Relaxed structures from a DFT study of a Ga vacancy near the interface of Al2O3 on GaN(0001)

They can include metastable forms and reference structures, such as a clean host or a free molecule. Learned potentials proposed many of the starting structures, and made any amorphous part.

A periodic cell (Al52Ga74H4N75O79, charge +2, net moment 1 μB), relaxed in r2SCAN:
284
Lattice="11.4785 0 0 -0.4415 11.47 0 -0.3313 -0.3754 23.6772" pbc="T T T"
N 7.857 5.495 0.048
N 0.79 10.088 0.037
N 8.736 2.456 0.106
N 2.519 4.003 0.067
N 10.949 4.785 0.112
N 6.535 0.172 0.23
N 0.33 1.687 0.186
N 4.745 6.263 0.169
N 1.677 7.062 0.243
N 6.96 8.552 0.156
N 3.901 9.367 0.18
N 10.04 7.834 0.291
N 9.15 10.89 0.283
Ga 5.151 1.482 0.66
Ga 2.152 2.194 0.685
Ga 7.347 3.732 0.654
Ga 4.303 4.462 0.727
Ga 2.538 10.628 0.731
Ga 8.295 0.733 0.841
Ga 10.47 3.011 0.754
Ga 1.219 5.242 0.783
Ga 9.578 6.005 0.783
Ga 6.55 6.749 0.751
Ga 3.472 7.578 0.793
Ga 0.338 8.359 0.822
Ga 5.662 9.829 0.811
Ga 10.962 11.337 0.787
Ga 8.682 9.086 0.874
N 5.181 1.436 2.662
N 2.107 2.2 2.666
N 10.498 2.973 2.716
N 7.39 3.719 2.662
N 4.302 4.479 2.696
N 1.227 5.263 2.735
N 9.616 6.017 2.741
N 6.526 6.779 2.741
N 3.43 7.567 2.738
N 2.536 10.621 2.705
N 10.949 11.373 2.737
N 8.284 0.688 2.776
N 0.351 8.33 2.765
N 8.72 9.086 2.805
N 5.644 9.85 2.757
Ga 3.427 0.934 3.332
Ga 0.35 1.696 3.348
Ga 5.638 3.208 3.316
Ga 2.545 3.97 3.345
Ga 7.842 5.49 3.309
Ga 4.754 6.266 3.303
Ga 6.505 0.18 3.358
Ga 8.726 2.48 3.359
Ga 10.943 4.747 3.375
Ga 1.671 7.043 3.379
Ga 10.059 7.801 3.378
Ga 6.95 8.553 3.375
Ga 3.864 9.357 3.358
Ga 0.793 10.111 3.393
Ga 9.178 10.88 3.388
N 8.015 5.353 5.235
N 4.526 6.223 5.228
N 6.514 0.187 5.315
N 3.418 0.937 5.298
N 0.342 1.693 5.312
N 8.742 2.458 5.323
N 5.64 3.214 5.287
N 2.53 3.973 5.311
N 10.951 4.746 5.337
N 1.656 7.043 5.336
N 10.071 7.809 5.338
N 7.018 8.795 5.295
N 3.856 9.366 5.319
N 0.78 10.108 5.343
N 9.19 10.884 5.344
Ga 5.173 1.443 5.949
Ga 4.306 4.449 5.941
Ga -0.084 -0.077 5.995
Ga 8.287 0.672 5.965
Ga 2.094 2.193 5.975
Ga 10.508 2.963 5.979
Ga 7.386 3.693 5.972
Ga 1.231 5.259 5.988
Ga 9.652 6.044 5.989
Ga 3.403 7.609 5.97
Ga 0.347 8.33 5.992
Ga 8.793 9.095 6.002
Ga 5.591 9.897 5.985
Ga 2.531 10.639 5.976
N -0.069 -0.094 7.949
N 8.295 0.664 7.917
N 5.173 1.453 7.894
N 2.097 2.198 7.934
N 10.523 2.95 7.94
N 7.416 3.73 7.906
N 4.314 4.502 7.869
N 9.621 6.023 7.923
N 3.418 7.583 7.903
N 0.347 8.314 7.943
N 8.78 9.094 7.935
N 5.624 9.892 7.916
N 2.532 10.63 7.924
N 1.223 5.26 7.957
N 6.545 6.825 8.109
Ga 5.638 3.229 8.521
Ga 4.73 6.289 8.476
Ga 6.994 8.669 8.53
Ga 6.512 0.215 8.569
Ga 3.424 0.93 8.594
Ga 0.353 1.667 8.642
Ga 8.748 2.442 8.553
Ga 2.568 3.972 8.554
Ga 10.919 4.74 8.592
Ga 7.882 5.495 8.57
Ga 1.67 7.055 8.589
Ga 10.074 7.787 8.613
Ga 3.86 9.368 8.56
Ga 0.792 10.083 8.627
Ga 9.206 10.887 8.595
N 5.638 3.255 10.434
N 4.787 6.324 10.402
N 6.492 0.257 10.507
N 3.402 0.927 10.54
N 8.748 2.45 10.483
N 2.607 3.978 10.506
N 7.826 5.531 10.526
N 6.995 8.681 10.456
N 3.855 9.38 10.487
N 9.227 10.889 10.533
N 0.352 1.637 10.628
N 10.882 4.744 10.557
N 1.702 7.032 10.561
N 10.075 7.753 10.553
N 0.805 10.018 10.583
Ga 1.229 5.219 11.021
Ga 7.397 3.717 11.064
Ga 4.382 4.557 11.081
Ga 6.519 6.875 11.08
Ga 3.49 7.595 11.099
Ga 8.782 9.117 11.118
Ga 5.631 9.934 11.082
Ga 8.283 0.674 11.195
Ga 5.145 1.526 11.184
Ga 2.127 2.217 11.22
Ga 10.48 2.93 11.162
Ga 2.537 10.617 11.226
Ga 9.546 6.022 11.302
Ga 0.344 8.241 11.28
Ga -0.505 11.278 11.322
H 8.322 0.595 12.725
O 1.108 5.039 12.842
O 6.598 7.399 12.833
O 4.782 1.955 12.944
O 7.322 3.363 12.875
O 4.793 4.791 12.905
O 3.897 7.507 12.885
O 9.085 8.966 12.932
O 5.335 10.009 12.885
O 1.837 2.461 13.044
O 10.398 3.01 13.084
O 9.041 6.131 13.139
O -0.241 10.716 13.102
O 2.557 10.833 13.093
O 0.233 7.855 13.166
Al 8.152 7.676 13.684
Al 5.608 3.317 13.754
Al 0.511 3.603 13.806
Al 5.306 8.393 13.82
Al 8.73 2.907 13.9
Al 4.042 6.067 13.924
Al 0.848 6.386 13.955
Al 4.16 10.905 13.955
Al 10.576 9.207 14.096
Al 1.138 11.141 14.328
Al 2.851 2.404 14.524
O 8.659 1.33 14.746
O -0.278 5.23 14.831
O 2.444 6.202 14.758
Al 9.35 5.737 14.928
O 6.97 8.631 14.856
O 5.543 0.484 15.007
O 4.123 3.616 14.983
O 4.255 9.428 14.976
O 5.094 6.866 15.06
O 9.65 7.63 15.102
O 3.059 0.739 15.204
O 0.428 0.783 15.198
O 6.659 2.984 15.223
O 8.98 4.023 15.19
O 0.71 9.614 15.232
O 9.445 10.255 15.226
Al 10.151 0.513 15.384
O 1.373 3.146 15.356
Al 7.032 1.18 15.595
O 7.538 5.954 15.649
Al 7.961 9.652 15.95
Al 6.507 7.327 16.136
Al 7.459 4.233 16.288
Al 4.509 0.851 16.501
Al 2.437 6.513 16.504
Al 0.63 2.001 16.646
Al -0.137 5.099 16.641
O 7.255 11.106 16.565
Al 4.334 3.976 16.718
Al 4.081 9.174 16.669
O 10.324 1.489 16.837
O 0.745 6.567 16.851
O 2.607 8.229 16.852
Al 0.972 9.067 16.889
O 9.741 5.833 16.963
Al 9.616 7.618 17.03
O 7.967 8.28 17.087
O 6.148 1.456 17.208
O 3.806 2.377 17.263
O 5.913 4.541 17.354
O 3.212 5.219 17.415
O 5.332 8.063 17.355
O 10.757 8.913 17.437
O 0.042 3.597 17.515
O 3.982 10.768 17.465
O 8.494 3.835 17.776
Al 9.525 2.461 18.038
Al 7.133 0.374 18.084
O 1.518 1.415 18.132
O 1.549 9.852 18.47
Al 9.055 5.37 18.701
O 8.481 1.188 18.77
Al 3.271 2.316 18.946
O 9.689 7.223 19.007
Al 5.068 7.683 19.066
Al 10.269 9.322 19.113
Al 1.531 -0.021 19.202
Al 5.881 4.641 19.18
O 5.902 10.799 19.259
O -0.633 11.037 19.3
Al 0.305 3.476 19.382
O 2.134 3.682 19.374
Al 2.917 5.329 19.373
O 4.64 6.016 19.426
O 1.656 6.648 19.447
O 3.744 8.818 19.44
O 8.681 10.13 19.375
Al 4.089 10.66 19.363
O 10.55 2.211 19.495
O 10.692 4.962 19.473
O 3.39 0.607 19.604
Al 1.936 8.451 19.648
Al 9.86 0.511 19.683
O 4.801 3.273 19.657
O 7.52 5.213 19.703
Al -0.207 6.676 19.825
O 6.495 8.097 19.943
Al 7.108 9.691 19.869
O 0.103 8.514 20.084
O 1.574 -0.28 21.138
O 6.721 2.078 21.347
O 0.524 3.613 21.313
O 3.03 5.15 21.307
O 3.977 10.629 21.331
O 9.324 0.637 21.419
Al 5.228 2.937 21.522
O 5.797 4.766 21.541
O 2.031 8.646 21.474
O 3.406 2.288 21.559
O 8.947 3.859 21.581
Al 7.591 5.131 21.627
O 10.784 6.327 21.568
O 7.232 9.76 21.645
Al 3.16 0.461 21.662
O 8.014 6.917 21.734
Al 2.228 3.643 21.84
O 4.827 7.642 21.753
O 10.021 9.266 21.753
Al 0.468 9.591 21.755
Al 8.34 2.133 21.887
Al 10.598 4.522 21.892
Al 6.626 8.069 21.879
Al 4.472 5.897 21.97
Al 3.66 9.006 21.993
Al 9.622 7.53 22.137
Al 8.758 10.481 22.134
H -0.023 1.291 22.841
H 6.237 -0.232 22.884
H 1.337 6.712 22.899
N 5.256 2.859 23.648
N 3.086 0.511 23.65

A periodic cell (Al52Ga74H4N75O79, charge +1), relaxed in r2SCAN:
284
Lattice="11.4785 0 0 -0.4415 11.47 0 -0.3313 -0.3754 23.6772" pbc="T T T"
N 7.857 5.492 0.041
N 0.791 10.084 0.039
N 8.736 2.451 0.111
N 2.519 4 0.076
N 10.949 4.782 0.122
N 6.536 0.162 0.239
N 0.33 1.683 0.193
N 4.746 6.258 0.167
N 6.96 8.546 0.154
N 3.904 9.362 0.189
N 1.68 7.058 0.251
N 10.04 7.831 0.296
N 9.149 10.882 0.291
Ga 5.155 1.475 0.667
Ga 2.154 2.189 0.695
Ga 7.346 3.73 0.662
Ga 4.308 4.457 0.737
Ga 2.542 10.622 0.74
Ga 10.469 3.006 0.765
Ga 1.22 5.238 0.795
Ga 9.572 6.001 0.795
Ga 6.551 6.743 0.765
Ga 3.48 7.569 0.808
Ga 0.34 8.354 0.83
Ga 5.668 9.816 0.83
Ga 10.962 11.331 0.796
Ga 8.295 0.727 0.851
Ga 8.677 9.076 0.888
N 5.182 1.426 2.665
N 2.106 2.196 2.671
N 10.496 2.971 2.722
N 7.387 3.717 2.664
N 4.302 4.473 2.699
N 1.224 5.262 2.743
N 9.612 6.017 2.747
N 6.526 6.771 2.735
N 3.435 7.562 2.747
N 2.538 10.616 2.71
N 10.948 11.369 2.743
N 8.283 0.685 2.783
N 0.355 8.327 2.77
N 8.715 9.08 2.818
N 5.65 9.837 2.774
Ga 3.426 0.931 3.34
Ga 5.634 3.203 3.321
Ga 6.506 0.171 3.37
Ga 0.347 1.694 3.355
Ga 8.72 2.482 3.367
Ga 2.545 3.971 3.354
Ga 10.936 4.749 3.384
Ga 7.836 5.487 3.364
Ga 4.759 6.257 3.36
Ga 1.677 7.04 3.392
Ga 10.06 7.8 3.389
Ga 6.949 8.53 3.443
Ga 3.867 9.352 3.372
Ga 0.793 10.11 3.401
Ga 9.173 10.875 3.4
N 4.576 6.227 5.249
N 6.511 0.187 5.324
N 3.414 0.933 5.303
N 0.336 1.695 5.316
N 8.736 2.457 5.328
N 5.632 3.208 5.289
N 2.513 3.967 5.317
N 10.946 4.751 5.341
N 7.971 5.385 5.258
N 1.661 7.047 5.342
N 10.074 7.815 5.345
N 7.012 8.742 5.341
N 3.863 9.363 5.327
N 0.783 10.109 5.348
N 9.191 10.894 5.352
Ga 4.312 4.49 5.926
Ga -0.083 -0.08 6.003
Ga 8.278 0.672 5.974
Ga 5.168 1.444 5.957
Ga 2.094 2.192 5.98
Ga 10.501 2.967 5.983
Ga 7.38 3.736 5.963
Ga 1.231 5.269 5.993
Ga 9.598 6.045 5.979
Ga 3.45 7.58 5.96
Ga 0.348 8.333 5.999
Ga 8.754 9.087 6.001
Ga 5.619 9.863 5.984
Ga 2.541 10.631 5.981
N 8.293 0.672 7.921
N 5.17 1.457 7.898
N 2.096 2.203 7.937
N 10.519 2.957 7.941
N 7.413 3.738 7.904
N 4.311 4.509 7.866
N 9.62 6.03 7.919
N 3.42 7.588 7.901
N 0.349 8.32 7.946
N 8.781 9.106 7.941
N 5.628 9.9 7.923
N 2.533 10.634 7.927
N -0.068 -0.088 7.954
N 1.221 5.266 7.958
N 6.549 6.845 8.06
Ga 4.761 6.305 8.438
Ga 8.741 2.455 8.547
Ga 5.634 3.238 8.509
Ga 2.57 3.98 8.545
Ga 7.857 5.526 8.533
Ga 6.987 8.646 8.508
Ga 6.51 0.219 8.568
Ga 3.42 0.936 8.592
Ga 0.351 1.676 8.637
Ga 10.911 4.751 8.584
Ga 1.676 7.061 8.581
Ga 10.074 7.793 8.601
Ga 3.861 9.373 8.551
Ga 0.793 10.09 8.624
Ga 9.204 10.896 8.593
N 5.636 3.26 10.429
N 4.788 6.331 10.389
N 6.49 0.265 10.51
N 3.401 0.933 10.543
N 8.746 2.458 10.482
N 2.606 3.984 10.502
N 7.826 5.538 10.513
N 10.078 7.762 10.547
N 6.999 8.687 10.456
N 3.857 9.387 10.484
N 9.225 10.902 10.534
N 0.351 1.645 10.628
N 10.883 4.75 10.554
N 1.703 7.037 10.56
N 0.805 10.027 10.584
Ga 1.231 5.224 11.01
Ga 10.48 2.936 11.15
Ga 7.397 3.723 11.05
Ga 4.383 4.562 11.061
Ga 6.522 6.879 11.053
Ga 3.492 7.601 11.081
Ga 8.788 9.125 11.103
Ga 5.633 9.94 11.068
Ga 8.284 0.679 11.186
Ga 5.146 1.531 11.178
Ga 2.128 2.222 11.21
Ga 2.539 10.621 11.217
Ga 9.547 6.028 11.28
Ga 0.348 8.247 11.266
Ga -0.502 11.283 11.311
H 8.312 0.617 12.719
O 1.109 5.04 12.837
O 6.599 7.405 12.816
O 4.785 1.958 12.946
O 7.323 3.378 12.871
O 4.786 4.794 12.896
O 3.898 7.507 12.874
O 9.087 8.975 12.926
O 5.341 10.007 12.879
O 1.839 2.465 13.042
O 10.399 3.012 13.081
O 9.04 6.137 13.13
O -0.24 10.722 13.099
O 2.562 10.84 13.094
O 0.233 7.863 13.164
Al 5.611 3.324 13.743
Al 8.154 7.683 13.666
Al 0.514 3.602 13.796
Al 5.307 8.39 13.806
Al 8.732 2.909 13.888
Al 4.035 6.068 13.914
Al 0.844 6.389 13.944
Al 4.168 10.9 13.944
Al 10.581 9.214 14.08
Al 1.14 11.15 14.316
Al 2.855 2.413 14.519
O 8.658 1.335 14.747
O -0.283 5.237 14.826
O 2.438 6.211 14.756
O 6.973 8.628 14.848
Al 9.345 5.739 14.917
O 5.54 0.479 15.007
O 4.123 3.628 14.983
O 5.097 6.865 15.046
O 4.257 9.423 14.97
O 9.649 7.629 15.098
O 0.425 0.792 15.184
O 3.053 0.753 15.21
O 6.654 2.984 15.221
O 8.979 4.022 15.184
O 0.715 9.63 15.233
O 9.448 10.254 15.221
Al 10.151 0.512 15.374
O 1.371 3.155 15.356
Al 7.029 1.18 15.59
O 7.534 5.948 15.648
Al 7.964 9.649 15.943
Al 6.508 7.325 16.125
Al 7.461 4.228 16.287
Al 4.504 0.85 16.497
Al 2.427 6.507 16.504
Al 0.631 1.993 16.638
Al -0.148 5.084 16.634
O 7.255 11.101 16.558
Al 4.34 3.977 16.719
Al 4.077 9.168 16.662
O 10.327 1.468 16.838
O 2.597 8.228 16.846
O 0.744 6.534 16.875
Al 0.976 9.092 16.889
O 9.735 5.831 16.96
Al 9.62 7.616 17.023
O 7.97 8.278 17.081
O 6.149 1.45 17.205
O 3.811 2.379 17.265
O 5.329 8.057 17.346
O 5.918 4.535 17.361
O 3.221 5.223 17.412
O 10.764 8.91 17.434
O 0.017 3.578 17.511
O 3.98 10.763 17.459
O 8.499 3.827 17.773
Al 9.542 2.459 18.033
Al 7.139 0.371 18.079
O 1.516 1.405 18.123
O 1.553 9.856 18.474
Al 9.057 5.366 18.697
O 8.487 1.187 18.764
Al 3.281 2.319 18.952
O 9.693 7.227 19.004
Al 5.069 7.68 19.061
Al 10.268 9.313 19.115
Al 1.53 -0.019 19.205
Al 5.885 4.638 19.19
O 5.902 10.797 19.254
O -0.633 11.03 19.303
Al 0.305 3.477 19.384
O 2.132 3.682 19.357
Al 2.92 5.326 19.374
O 4.642 6.013 19.423
O 3.744 8.816 19.428
O 8.679 10.125 19.367
Al 4.088 10.657 19.36
O 10.556 2.205 19.5
O 10.697 4.964 19.459
O 1.663 6.647 19.454
O 3.391 0.606 19.601
Al 9.859 0.506 19.684
O 4.801 3.27 19.662
O 7.527 5.21 19.704
Al 1.939 8.45 19.651
Al -0.203 6.673 19.822
O 6.494 8.096 19.94
Al 7.107 9.69 19.87
O 0.107 8.511 20.084
O 1.575 -0.281 21.139
O 6.726 2.08 21.341
O 0.528 3.621 21.312
O 3.035 5.141 21.305
O 3.975 10.624 21.328
O 9.322 0.629 21.419
Al 5.231 2.934 21.538
O 5.799 4.766 21.533
O 2.035 8.648 21.474
O 3.401 2.285 21.556
O 8.954 3.855 21.583
Al 7.595 5.128 21.639
O 10.781 6.322 21.565
O 7.233 9.757 21.643
Al 3.16 0.458 21.672
O 8.016 6.916 21.731
O 4.826 7.64 21.749
O 10.021 9.262 21.75
Al 0.47 9.59 21.763
Al 8.341 2.13 21.895
Al 2.229 3.641 21.857
Al 10.601 4.519 21.91
Al 6.626 8.066 21.885
Al 4.473 5.893 21.976
Al 3.662 9.004 22.007
Al 9.623 7.527 22.144
Al 8.758 10.476 22.145
H -0.025 1.286 22.849
H 6.242 -0.249 22.895
H 1.345 6.709 22.907
N 5.256 2.855 23.645
N 3.087 0.506 23.652

A periodic cell (Al52Ga74H4N75O79, net moment 3 μB), relaxed in r2SCAN:
284
Lattice="11.4785 0 0 -0.4415 11.47 0 -0.3313 -0.3754 23.6772" pbc="T T T"
N 7.862 5.496 0.035
N 0.792 10.089 0.035
N 8.74 2.455 0.109
N 2.523 4.005 0.08
N 10.954 4.785 0.124
N 6.962 8.553 0.148
N 6.539 0.171 0.233
N 0.334 1.688 0.193
N 4.747 6.264 0.165
N 1.681 7.062 0.249
N 3.904 9.367 0.186
N 10.044 7.834 0.288
N 9.153 10.888 0.285
Ga 5.159 1.482 0.673
Ga 2.156 2.194 0.703
Ga 7.353 3.736 0.67
Ga 4.311 4.465 0.745
Ga 2.543 10.628 0.743
Ga 10.472 3.01 0.772
Ga 1.223 5.243 0.804
Ga 9.576 6.005 0.8
Ga 6.555 6.749 0.762
Ga 3.479 7.575 0.81
Ga 0.341 8.358 0.833
Ga 5.669 9.826 0.827
Ga 10.964 11.337 0.799
Ga 8.3 0.731 0.854
Ga 8.682 9.082 0.886
N 5.184 1.438 2.664
N 2.109 2.203 2.673
N 10.498 2.975 2.724
N 7.392 3.726 2.666
N 4.308 4.484 2.704
N 1.228 5.266 2.746
N 9.613 6.019 2.747
N 6.529 6.782 2.727
N 3.436 7.567 2.745
N 2.538 10.624 2.708
N 10.95 11.375 2.742
N 8.286 0.69 2.781
N 0.355 8.332 2.768
N 8.719 9.085 2.808
N 5.648 9.848 2.762
Ga 3.43 0.937 3.342
Ga 5.64 3.212 3.329
Ga 4.769 6.273 3.34
Ga 6.506 0.178 3.371
Ga 0.35 1.699 3.36
Ga 8.722 2.486 3.374
Ga 2.55 3.978 3.361
Ga 10.939 4.754 3.39
Ga 7.833 5.503 3.353
Ga 1.677 7.047 3.394
Ga 10.059 7.803 3.39
Ga 6.95 8.544 3.414
Ga 3.868 9.358 3.369
Ga 0.794 10.114 3.402
Ga 9.175 10.878 3.402
N 4.574 6.239 5.248
N 6.511 0.184 5.321
N 3.419 0.938 5.303
N 0.343 1.695 5.319
N 8.738 2.459 5.331
N 5.641 3.213 5.292
N 2.537 3.975 5.321
N 10.951 4.751 5.345
N 7.976 5.392 5.26
N 1.661 7.048 5.343
N 10.073 7.811 5.341
N 7.003 8.745 5.316
N 3.856 9.368 5.322
N 0.782 10.11 5.347
N 9.19 10.88 5.351
Ga 4.323 4.475 5.939
Ga 11.391 -0.08 5.996
Ga 8.285 0.67 5.966
Ga 5.179 1.444 5.953
Ga 2.098 2.198 5.977
Ga 10.504 2.966 5.98
Ga 7.388 3.723 5.969
Ga 1.234 5.263 5.988
Ga 9.621 6.042 5.982
Ga 3.428 7.596 5.966
Ga 0.347 8.328 5.993
Ga 8.765 9.081 5.995
Ga 5.609 9.872 5.98
Ga 2.538 10.636 5.978
N 8.293 0.667 7.92
N 5.173 1.454 7.9
N 2.096 2.2 7.938
N 10.52 2.952 7.943
N 7.414 3.73 7.91
N 4.313 4.504 7.873
N 9.622 6.024 7.923
N 3.42 7.584 7.905
N 0.348 8.316 7.946
N 8.78 9.097 7.935
N 5.624 9.894 7.918
N 2.532 10.632 7.927
N -0.071 -0.092 7.952
N 1.223 5.261 7.961
N 6.548 6.825 8.051
Ga 8.741 2.447 8.546
Ga 5.635 3.234 8.515
Ga 2.571 3.977 8.545
Ga 7.861 5.516 8.539
Ga 4.757 6.3 8.455
Ga 6.986 8.643 8.499
Ga 6.51 0.212 8.564
Ga 3.422 0.933 8.589
Ga 0.35 1.671 8.632
Ga 10.913 4.746 8.582
Ga 1.674 7.058 8.58
Ga 10.07 7.789 8.597
Ga 3.862 9.369 8.551
Ga 0.791 10.086 8.618
Ga 9.2 10.886 8.585
N 5.633 3.256 10.438
N 4.779 6.324 10.397
N 6.994 8.681 10.444
N 6.487 0.258 10.511
N 3.4 0.929 10.544
N 8.743 2.453 10.484
N 2.603 3.978 10.506
N 7.823 5.531 10.517
N 10.073 7.756 10.548
N 3.854 9.38 10.488
N 9.221 10.893 10.531
N 0.348 1.638 10.629
N 10.88 4.745 10.557
N 1.698 7.032 10.563
N 0.803 10.022 10.582
Ga 1.228 5.218 11.007
Ga 6.516 6.876 11.048
Ga 10.478 2.93 11.145
Ga 7.395 3.722 11.052
Ga 4.38 4.564 11.065
Ga 3.492 7.589 11.084
Ga 8.777 9.115 11.094
Ga 5.635 9.928 11.062
Ga 8.281 0.672 11.184
Ga 5.144 1.526 11.178
Ga 2.125 2.217 11.206
Ga 2.539 10.616 11.213
Ga 9.539 6.021 11.275
Ga 0.343 8.241 11.259
Ga -0.508 11.275 11.302
H 8.313 0.614 12.717
O 1.106 5.034 12.839
O 6.585 7.39 12.82
O 7.318 3.372 12.877
O 4.774 4.786 12.909
O 3.881 7.507 12.886
O 9.077 8.967 12.924
O 5.339 9.999 12.879
O 4.781 1.95 12.952
O 1.836 2.458 13.044
O 10.397 3.007 13.083
O 9.035 6.134 13.134
O -0.246 10.712 13.097
O 2.56 10.84 13.096
O 0.228 7.859 13.166
Al 5.605 3.32 13.744
Al 8.139 7.675 13.655
Al 0.513 3.594 13.792
Al 5.298 8.381 13.801
Al 8.73 2.906 13.885
Al 4.026 6.067 13.917
Al 0.839 6.383 13.94
Al 4.17 10.893 13.94
Al 10.571 9.205 14.072
Al 1.134 11.147 14.307
Al 2.852 2.408 14.52
O 8.653 1.336 14.753
O -0.288 5.237 14.828
O 2.428 6.205 14.763
O 6.968 8.62 14.849
Al 9.341 5.74 14.914
O 5.533 0.473 15.011
O 4.119 3.615 14.993
O 4.253 9.419 14.972
O 5.086 6.858 15.057
O 9.653 7.628 15.103
O 0.416 0.793 15.17
O 3.042 0.755 15.222
O 6.647 2.983 15.228
O 8.977 4.02 15.185
O 0.714 9.635 15.235
O 9.443 10.249 15.218
Al 10.144 0.506 15.368
O 1.364 3.152 15.359
Al 7.022 1.179 15.59
O 7.529 5.944 15.651
Al 7.959 9.643 15.94
Al 6.501 7.32 16.124
Al 7.461 4.225 16.29
Al 4.497 0.846 16.499
Al 2.42 6.498 16.511
Al 0.627 1.978 16.631
Al -0.16 5.068 16.632
O 7.251 11.096 16.557
Al 4.344 3.972 16.724
Al 4.071 9.162 16.662
O 10.327 1.441 16.843
O 2.586 8.223 16.848
O 0.744 6.501 16.903
Al 0.977 9.109 16.892
O 9.729 5.83 16.961
Al 9.621 7.616 17.02
O 7.969 8.275 17.081
O 6.146 1.444 17.207
O 3.814 2.376 17.278
O 5.327 8.057 17.348
O 5.921 4.531 17.369
O 3.229 5.221 17.415
O 10.768 8.908 17.437
O -0.014 3.556 17.506
O 3.975 10.758 17.458
O 8.502 3.823 17.773
Al 9.56 2.462 18.026
Al 7.144 0.371 18.078
O 1.508 1.396 18.114
O 1.556 9.862 18.477
Al 9.058 5.365 18.696
O 8.491 1.192 18.759
Al 3.296 2.325 18.966
O 9.695 7.229 19.005
Al 5.07 7.681 19.063
Al 10.265 9.306 19.119
Al 1.528 -0.016 19.208
Al 5.89 4.641 19.199
O 2.13 3.682 19.345
O 5.903 10.8 19.252
O -0.634 11.024 19.311
Al 0.306 3.474 19.386
O 10.705 4.965 19.447
Al 2.925 5.324 19.374
O 4.645 6.015 19.424
O 3.745 8.817 19.424
O 8.676 10.126 19.352
Al 4.087 10.659 19.359
O 10.562 2.2 19.504
O 1.672 6.647 19.461
O 3.392 0.609 19.599
Al 9.858 0.505 19.68
O 4.804 3.275 19.669
O 7.533 5.211 19.705
Al 1.941 8.451 19.651
Al -0.197 6.671 19.817
O 6.496 8.098 19.936
Al 7.108 9.692 19.867
O 0.112 8.507 20.08
O 1.577 -0.276 21.139
O 6.731 2.088 21.339
O 0.534 3.626 21.31
O 3.041 5.137 21.302
O 3.976 10.627 21.325
O 9.32 0.63 21.413
O 5.803 4.773 21.53
O 2.038 8.655 21.471
O 3.4 2.289 21.551
Al 5.237 2.94 21.552
O 8.961 3.858 21.58
Al 7.601 5.132 21.648
O 10.782 6.319 21.558
O 7.237 9.761 21.637
Al 3.162 0.461 21.678
O 8.019 6.922 21.725
O 4.827 7.645 21.742
O 10.021 9.265 21.738
Al 0.473 9.595 21.765
Al 8.345 2.133 21.898
Al 2.231 3.644 21.869
Al 10.606 4.52 21.919
Al 6.629 8.071 21.887
Al 4.475 5.897 21.979
Al 3.663 9.008 22.01
Al 9.627 7.528 22.141
Al 8.76 10.479 22.144
H -0.019 1.292 22.849
H 6.245 -0.234 22.889
H 1.343 6.711 22.905
N 5.259 2.863 23.644
N 3.09 0.512 23.652
